Relaxed structures: P41212 TeO2(101) on R-3m AgInO2(01-12)

2 cells of TeO2(101) on 4 of AgInO2(01-12), with [010] along [4-1-3-1]; the film is strained by +3.5% and −2.8% in the plane and +0.4% along its normal. The learned potential PET-MAD placed the film on the substrate, for up to three pairs of terminations. DFT then relaxed up to 6 Å on each side of the interface, with the rest of the substrate held and the rest of the film rigid, and the same atoms of each slab alone.

The interface (36 Ag, 36 In, 152 O and 40 Te atoms), relaxed in r2SCAN+rVV10:
264
Lattice="6.5509 6.5816 0 -6.5509 6.5816 0 0 0 57.6" pbc="T T F"
O -0.001 2.051 6.928
O -3.276 8.633 6.928
O -0.001 8.633 6.928
O 3.275 8.633 6.928
Ag 0.001 0.081 7.62
In -1.638 3.17 7.567
In 1.637 3.17 7.567
Ag -3.275 6.663 7.62
Ag 0.001 6.663 7.62
Ag 3.276 6.663 7.62
In -1.638 9.751 7.567
In 1.637 9.751 7.567
O -3.275 4.594 8.03
O 0 4.594 8.03
O 3.275 4.594 8.03
O 0 11.176 8.03
O -1.638 2.88 9.698
O 1.638 2.88 9.698
O -1.638 9.462 9.698
O 1.638 9.462 9.698
In -3.275 4.196 10.201
In 0 4.196 10.201
In 3.276 4.196 10.201
In 0 10.778 10.201
Ag -4.911 7.475 10.286
Ag -1.635 7.475 10.286
Ag 1.64 7.475 10.286
Ag 4.916 7.475 10.286
O -4.913 5.473 10.817
O -1.637 5.473 10.817
O 1.638 5.473 10.817
O 4.913 5.473 10.817
O -3.275 3.678 12.33
O 0 3.678 12.33
O 3.275 3.678 12.33
O 0 10.26 12.33
Ag 0 1.691 12.926
In -4.913 4.982 12.926
In -1.638 4.982 12.926
In 1.638 4.982 12.926
In 4.913 4.982 12.926
Ag -3.275 8.273 12.926
Ag 0 8.273 12.926
Ag 3.275 8.273 12.926
O -3.275 6.286 13.522
O 0 6.286 13.522
O 3.275 6.286 13.522
O 0 12.868 13.522
O -1.638 4.493 15.047
O 1.638 4.493 15.047
O -1.638 11.075 15.047
O 1.638 11.075 15.047
Ag -1.638 2.506 15.643
Ag 1.638 2.506 15.643
In -3.275 5.797 15.643
In 0 5.797 15.643
In 3.275 5.797 15.643
Ag -1.638 9.088 15.643
Ag 1.638 9.088 15.643
In 0 12.379 15.643
O -4.913 7.101 16.239
O -1.638 7.101 16.239
O 1.638 7.101 16.239
O 4.913 7.101 16.239
O -3.275 5.308 17.764
O 0 5.309 17.764
O 3.276 5.309 17.764
O 0 11.89 17.764
Ag -3.275 3.321 18.36
Ag 0 3.321 18.36
Ag 3.275 3.321 18.36
In -4.913 6.612 18.36
In -1.638 6.612 18.36
In 1.638 6.612 18.36
In 4.913 6.612 18.36
Ag 0 9.903 18.36
O 0 1.334 18.956
O -3.275 7.916 18.956
O 0 7.916 18.956
O 3.275 7.916 18.956
O -4.913 6.123 20.481
O -1.638 6.123 20.481
O 1.638 6.123 20.481
O 4.913 6.123 20.481
In 0 0.846 21.077
Ag -1.638 4.136 21.077
Ag 1.638 4.136 21.077
In -3.275 7.427 21.077
In 0 7.427 21.077
In 3.275 7.427 21.077
Ag -1.638 10.718 21.077
Ag 1.638 10.718 21.077
O -1.638 2.149 21.673
O 1.638 2.15 21.673
O -1.638 8.731 21.673
O 1.638 8.731 21.673
O 0 0.357 23.198
O -3.276 6.939 23.198
O 0 6.939 23.198
O 3.275 6.939 23.198
In -1.638 1.661 23.794
In 1.638 1.661 23.794
Ag -3.275 4.951 23.794
Ag 0 4.952 23.794
Ag 3.275 4.952 23.794
In -1.638 8.242 23.794
In 1.638 8.242 23.794
Ag 0 11.533 23.794
O 0 2.964 24.39
O -3.275 9.546 24.39
O 0 9.546 24.39
O 3.275 9.546 24.39
O -1.66 7.718 25.908
O 4.928 7.748 25.91
O -4.922 7.769 25.915
O 1.647 7.753 25.902
Ag -4.934 5.769 26.445
Ag 1.645 5.758 26.443
Ag -1.653 5.717 26.522
Ag 4.937 5.75 26.493
In -0.021 9.006 26.486
In -3.278 9.057 26.508
In 3.304 9.058 26.486
In -0.009 2.469 26.557
O 1.624 10.347 26.985
O 1.636 3.785 27.061
O -1.616 10.334 27.08
O -1.644 3.739 27.18
O -0.011 8.506 28.634
O -3.305 8.644 28.645
O 3.235 8.593 28.604
O 0.043 1.94 28.708
Ag 0.018 6.4 28.974
Ag -3.283 6.568 28.987
In 1.615 9.879 29.04
Ag 3.254 6.569 29.087
Ag 0.068 13.045 29.108
In 1.668 3.446 29.19
In -1.622 9.94 29.218
In -1.635 3.191 29.387
O -0.025 4.459 29.764
O -3.297 4.6 29.802
O 3.338 4.643 29.802
O 0.1 11.066 29.813
O 4.011 8.908 31.283
O -1.968 9.281 31.317
O -4.537 6.394 31.493
Te -4.225 4.557 31.742
Te -0.967 7.628 31.698
O 0.27 5.939 32.065
O -0.415 0.776 32.279
Te 4.367 4.708 32.26
Te 1.302 1.558 32.429
O 2.57 4.131 32.41
O 0.425 8.66 32.399
O -2.647 4.861 32.769
O 3.634 6.537 32.911
Te 4.414 8.292 32.988
O 0.294 3.234 33.164
O -2.01 7.489 33.328
O 1.067 11.15 33.407
Te 1.018 4.992 33.464
O 2.559 8.767 34.018
O -1.733 10.685 34.038
O -4.855 7.534 34.17
Te 0.861 9.482 34.295
Te -2.429 5.989 34.477
O -0.747 5.192 34.586
Te -2.944 9.885 35.626
Te -6.245 6.609 35.651
O -0.552 1.687 35.77
O 2.823 4.998 35.8
O -1.585 7.386 35.848
O 1.726 10.658 35.837
O -2.201 3.754 36.337
O 1.093 7.064 36.287
Te -0.336 3.621 36.648
Te 2.943 6.93 36.654
O -4.739 6.748 36.772
O -1.464 10.038 36.772
O 2.451 2.858 37.363
O 5.726 6.149 37.363
Te -3.906 3.984 37.471
Te -0.631 7.275 37.471
O -0.518 5.4 37.803
O 2.757 8.691 37.803
O -0.24 2.744 38.309
O 3.036 6.035 38.309
O -2.619 6.994 38.329
O 0.656 10.285 38.329
Te -4.282 7.897 38.47
Te -1.006 11.188 38.47
Te -1.587 1.88 39.727
Te 1.688 5.171 39.727
O -2.412 3.591 39.835
O 0.864 6.881 39.835
O -3.367 9.219 39.868
O -0.092 12.51 39.868
O -4.026 5.686 40.398
O -0.751 8.977 40.398
Te -2.151 5.511 40.724
Te 1.125 8.802 40.724
O -0.043 2.029 40.832
O 3.232 5.32 40.832
O 0.596 4.721 41.423
O 3.872 8.012 41.423
Te -5.761 5.847 41.531
Te -2.485 9.138 41.531
O -2.373 7.263 41.863
O 0.903 10.554 41.863
O 2.077 2.276 42.389
O -2.095 4.607 42.368
O 5.352 5.567 42.389
O 1.181 7.898 42.368
Te 0.415 3.178 42.53
Te 3.69 6.469 42.53
Te -3.442 3.743 43.787
Te -0.166 7.034 43.787
O 1.329 4.501 43.928
O -4.266 5.454 43.895
O 4.605 7.792 43.928
O -0.991 8.745 43.895
O 0.67 0.968 44.458
O 3.945 4.259 44.458
Te -4.005 7.375 44.784
Te -0.73 10.665 44.784
O -1.898 3.892 44.892
O 1.378 7.183 44.892
O -1.258 6.585 45.482
O 2.017 9.876 45.482
Te -1.065 1.129 45.59
Te 2.211 4.42 45.59
O 2.36 2.549 45.939
O 5.635 5.839 45.939
O -3.894 6.453 46.435
O -0.618 9.744 46.435
O 0.219 4.195 46.462
O 3.494 7.486 46.462
Te -1.434 5.059 46.611
Te 1.841 8.35 46.611
O 0.509 0.833 47.752
O 3.785 4.124 47.752
Te -5.341 5.689 47.804
Te -2.065 8.98 47.804
O -0.642 6.416 48.08
O 2.634 9.707 48.08
O -1.453 2.175 48.858
O 1.823 5.466 48.858
Te 0.394 2.61 49.008
Te 3.669 5.901 49.008
O -3.868 5.969 49.053
O -0.592 9.26 49.053
O -3.276 8.716 49.471
O -0.001 12.007 49.471
Te 0.06 6.132 49.827
Te 3.335 9.423 49.827
O -0.348 4.299 50.078
O 2.928 7.59 50.078
O 0.884 1.563 50.485
O 4.16 4.854 50.485
Te -3.637 7.201 50.554
Te -0.362 10.492 50.554
O -1.795 6.634 50.658
O 1.481 9.925 50.658

The strained slab of P41212 TeO2(101) alone (80 O and 40 Te atoms), relaxed in r2SCAN+rVV10:
120
Lattice="6.5509 6.5816 0 -6.5509 6.5816 0 0 0 33.6" pbc="T T F"
O -4.722 6.247 7.287
O -1.445 9.538 7.287
Te -4.125 4.422 7.391
O 0.107 5.659 7.435
Te -0.849 7.713 7.393
O 3.383 8.95 7.435
O -0.451 1.16 7.823
O 2.826 4.451 7.824
Te 1.377 1.533 8.097
Te 4.653 4.824 8.097
O -2.631 4.795 8.465
O 0.646 8.086 8.466
Te 1.142 5.163 8.903
O -2.08 7.442 8.87
Te 4.418 8.454 8.902
O 1.194 10.733 8.87
O 0.744 3.316 9.064
O 4.02 6.607 9.063
O -4.909 7.424 9.839
O -1.632 10.715 9.839
Te -2.34 5.991 10.136
Te 0.936 9.283 10.136
O -0.634 5.264 10.171
O 2.642 8.554 10.171
Te -6.253 6.615 11.311
Te -2.978 9.906 11.311
O -0.556 1.701 11.434
O 2.719 4.991 11.434
O -1.558 7.427 11.479
O 1.716 10.718 11.48
O -2.192 3.811 11.976
O 1.083 7.102 11.975
Te -0.325 3.645 12.303
Te 2.949 6.936 12.303
O -4.752 6.775 12.437
O -1.476 10.066 12.437
O 2.439 2.885 13.027
O 5.714 6.176 13.027
Te -3.919 4.011 13.135
Te -0.643 7.302 13.135
O -0.53 5.427 13.467
O 2.745 8.718 13.467
O -0.252 2.771 13.973
O 3.023 6.062 13.973
O -2.631 7.021 13.993
O 0.644 10.312 13.993
Te -4.294 7.924 14.134
Te -1.018 11.215 14.134
Te -1.599 1.907 15.391
Te 1.676 5.198 15.391
O -2.424 3.618 15.5
O 0.851 6.909 15.5
O -3.379 9.246 15.532
O -0.104 12.537 15.532
O -4.038 5.713 16.063
O -0.763 9.004 16.063
Te -2.163 5.538 16.388
Te 1.112 8.829 16.388
O -0.055 2.056 16.496
O 3.22 5.347 16.496
O 0.584 4.749 17.087
O 3.86 8.039 17.087
Te -5.773 5.874 17.195
Te -2.498 9.165 17.195
O -2.385 7.29 17.527
O 0.891 10.581 17.527
O -2.107 4.635 18.033
O 1.169 7.925 18.033
O 2.065 2.303 18.053
O 5.34 5.594 18.053
Te 0.403 3.205 18.194
Te 3.678 6.496 18.194
Te -3.454 3.77 19.451
Te -0.178 7.061 19.451
O 1.317 4.528 19.592
O -4.278 5.481 19.56
O 4.593 7.819 19.592
O -1.003 8.772 19.56
O 0.658 0.995 20.122
O 3.933 4.286 20.122
Te -4.018 7.402 20.448
Te -0.742 10.693 20.448
O -1.91 3.92 20.556
O 1.366 7.21 20.556
O -1.27 6.612 21.147
O 2.005 9.903 21.147
Te -1.077 1.156 21.255
Te 2.199 4.447 21.255
O 2.348 2.576 21.603
O 5.623 5.866 21.603
O 0.206 4.222 22.127
O -3.906 6.481 22.1
O 3.482 7.513 22.127
O -0.631 9.771 22.1
Te -1.446 5.086 22.275
Te 1.829 8.377 22.275
O 0.497 0.86 23.416
O 3.773 4.151 23.416
Te -5.353 5.716 23.469
Te -2.078 9.007 23.469
O -0.654 6.443 23.744
O 2.622 9.734 23.744
O -1.465 2.202 24.523
O 1.811 5.493 24.523
Te 0.382 2.637 24.672
Te 3.657 5.928 24.672
O -3.88 5.996 24.717
O -0.604 9.287 24.717
O -3.288 8.743 25.135
O -0.013 12.034 25.135
Te 0.048 6.159 25.491
Te 3.323 9.45 25.491
O -0.36 4.327 25.742
O 2.915 7.617 25.742
O 0.872 1.59 26.149
O 4.148 4.881 26.149
Te -3.649 7.228 26.218
Te -0.374 10.519 26.218
O -1.807 6.661 26.322
O 1.469 9.952 26.322
